Relaxed structures: R-3m PdCoO2(01-12) on P63/mmc RhTe(10-10)

4 cells of PdCoO2(01-12) on 3 of RhTe(10-10), with [2-1-10] along [0001]; the film is strained by +1.1% and −2.0% in the plane and +0.7% along its normal. The learned potential PET-MAD placed the film on the substrate, for up to three pairs of terminations. DFT then relaxed up to 6 Å on each side of the interface, with the rest of the substrate held and the rest of the film rigid, and the same atoms of each slab alone.

The interface (20 Co, 40 O, 20 Pd, 24 Rh and 24 Te atoms), relaxed in r2SCAN+rVV10:
128
Lattice="0 5.6933 0 -12.0173 0 0 0 0 38.4" pbc="T T F"
Te -8.014 1.421 6.756
Te -4.009 1.421 6.756
Te -0.003 1.421 6.756
Rh -10.019 0.047 7.996
Rh -6.013 0.047 7.996
Rh -2.007 0.047 7.996
Rh -10.013 2.793 7.992
Rh -6.007 2.793 7.992
Rh -2.002 2.793 7.992
Te -8.015 4.268 8.951
Te -4.009 4.268 8.951
Te -0.003 4.268 8.951
Te -10.015 1.423 10.217
Te -6.009 1.423 10.217
Te -2.003 1.423 10.217
Rh -8.011 2.849 11.303
Rh -4.005 2.849 11.303
Rh 0 2.849 11.303
Rh -8.012 5.69 11.302
Rh -4.006 5.69 11.302
Rh -0.001 5.69 11.302
Te -10.014 4.27 12.479
Te -6.009 4.27 12.479
Te -2.003 4.27 12.479
Te -8.011 1.423 13.635
Te -4.006 1.423 13.635
Te 0 1.423 13.635
Rh -10.017 2.844 14.809
Rh -6.039 2.848 14.784
Rh -1.967 2.849 14.767
Rh -10.017 5.692 14.808
Rh -6.041 5.688 14.782
Rh -1.965 5.688 14.765
Te -4.006 4.269 15.808
Te -11.989 4.266 15.945
Te -8.031 4.266 15.955
Te -6.085 1.415 17.11
Te -1.9 1.416 17.083
Te -9.989 1.416 17.183
Rh -3.985 0.014 17.976
Rh -3.984 2.82 17.967
Rh -11.981 2.867 18.177
Rh -8.027 2.887 18.169
Rh -8.029 5.638 18.173
Rh -11.982 5.658 18.18
Te -2.157 4.26 19.104
Te -5.763 4.258 19.259
Te -10.025 4.26 19.457
O -7.396 0.013 21.063
O -1.284 0.038 21.14
O -7.396 2.795 21.061
O -1.286 2.77 21.138
Pd -5.483 2.813 21.646
Co -8.45 4.251 21.626
Co -2.344 4.251 21.613
Pd -5.483 5.689 21.647
Pd -11.437 0.006 21.697
Co -8.39 1.404 21.681
Co -2.354 1.404 21.69
Pd -11.439 2.802 21.696
O -9.528 2.818 22.226
O -3.524 2.837 22.156
O -9.527 5.684 22.227
O -3.524 5.664 22.157
O -7.923 1.404 23.471
O -1.924 1.404 23.476
O -7.909 4.25 23.469
O -1.915 4.25 23.483
Pd -6.021 1.404 23.991
Pd -0.018 1.403 24.013
Co -9.023 2.831 24.02
Co -3.027 2.833 23.998
Pd -6.03 4.25 24.037
Pd -0.022 4.25 24.038
Co -9.022 5.67 24.02
Co -3.027 5.667 23.998
O -10.137 1.404 24.569
O -4.133 1.404 24.555
O -10.133 4.25 24.57
O -4.129 4.25 24.566
O -8.515 2.827 25.84
O -2.511 2.826 25.826
O -8.515 5.673 25.84
O -2.511 5.674 25.826
Co -9.625 1.404 26.382
Co -3.617 1.404 26.382
Pd -6.621 2.824 26.38
Pd -0.613 2.824 26.38
Co -9.625 4.251 26.382
Co -3.617 4.251 26.382
Pd -6.621 5.671 26.38
Pd -0.613 5.671 26.38
O -10.732 2.827 26.931
O -4.723 2.827 26.931
O -10.732 5.673 26.931
O -4.723 5.673 26.931
O -9.111 1.403 28.195
O -3.103 1.403 28.195
O -9.111 4.25 28.195
O -3.103 4.25 28.195
Pd -7.212 1.403 28.728
Pd -1.204 1.403 28.728
Pd -7.212 4.25 28.728
Pd -1.204 4.25 28.728
Co -10.214 2.826 28.757
Co -4.205 2.826 28.757
Co -10.214 5.673 28.757
Co -4.205 5.673 28.757
O -11.319 1.403 29.288
O -5.31 1.403 29.288
O -11.319 4.25 29.288
O -5.31 4.25 29.288
O -9.729 2.825 30.6
O -3.72 2.825 30.6
O -9.729 5.671 30.6
O -3.72 5.671 30.6
Pd -7.775 2.826 31.046
Pd -1.767 2.826 31.046
Pd -7.775 5.673 31.046
Pd -1.767 5.673 31.046
Co -10.914 1.401 31.085
Co -4.905 1.401 31.085
Co -10.914 4.248 31.085
Co -4.905 4.248 31.085
O -11.925 2.824 31.655
O -5.916 2.824 31.655
O -11.925 5.671 31.655
O -5.916 5.671 31.655

The strained slab of R-3m PdCoO2(01-12) alone (20 Co, 40 O and 20 Pd atoms), relaxed in r2SCAN+rVV10:
80
Lattice="0 5.6933 0 -12.0173 0 0 0 0 24" pbc="T T F"
O -7.3 2.825 6.737
O -1.292 2.825 6.737
O -7.301 5.671 6.737
O -1.291 5.671 6.737
Co -8.321 1.401 7.299
Co -2.313 1.401 7.299
Pd -11.445 2.824 7.332
Pd -5.436 2.824 7.332
Co -8.322 4.248 7.299
Co -2.313 4.248 7.299
Pd -11.444 5.671 7.332
Pd -5.436 5.671 7.332
O -9.5 2.825 7.801
O -3.491 2.825 7.8
O -9.5 5.671 7.8
O -3.492 5.671 7.801
O -7.906 1.401 9.098
O -1.897 1.401 9.098
O -7.906 4.248 9.098
O -1.897 4.247 9.098
Pd -6.011 1.401 9.646
Pd -0.002 1.401 9.646
Co -9.016 2.824 9.626
Co -3.007 2.824 9.626
Pd -6.011 4.247 9.646
Pd -0.002 4.247 9.646
Co -9.016 5.671 9.626
Co -3.007 5.671 9.626
O -10.123 1.401 10.184
O -4.115 1.401 10.184
O -10.124 4.247 10.185
O -4.115 4.248 10.184
O -8.504 2.823 11.453
O -2.495 2.824 11.453
O -8.504 5.67 11.453
O -2.495 5.67 11.453
Co -9.61 1.401 12.003
Co -3.601 1.401 12.003
Pd -6.606 2.821 12.002
Pd -0.597 2.821 12.002
Co -9.61 4.247 12.003
Co -3.601 4.247 12.003
Pd -6.606 5.668 12.002
Pd -0.597 5.668 12.002
O -10.716 2.824 12.552
O -4.707 2.824 12.552
O -10.716 5.67 12.552
O -4.707 5.67 12.552
O -9.095 1.4 13.816
O -3.087 1.4 13.816
O -9.095 4.247 13.816
O -3.087 4.247 13.816
Pd -7.197 1.4 14.349
Pd -1.188 1.4 14.349
Pd -7.197 4.247 14.349
Pd -1.188 4.247 14.349
Co -10.198 2.823 14.378
Co -4.189 2.823 14.378
Co -10.198 5.669 14.378
Co -4.189 5.669 14.378
O -11.303 1.4 14.909
O -5.294 1.4 14.909
O -11.303 4.246 14.909
O -5.294 4.246 14.909
O -9.713 2.822 16.222
O -3.704 2.822 16.222
O -9.713 5.668 16.222
O -3.704 5.668 16.222
Co -10.898 1.398 16.706
Co -4.889 1.398 16.706
Pd -7.76 2.823 16.667
Pd -1.751 2.823 16.667
Co -10.898 4.244 16.706
Co -4.889 4.244 16.706
Pd -7.76 5.669 16.667
Pd -1.751 5.669 16.667
O -11.909 2.821 17.276
O -5.9 2.821 17.276
O -11.909 5.667 17.276
O -5.9 5.667 17.276
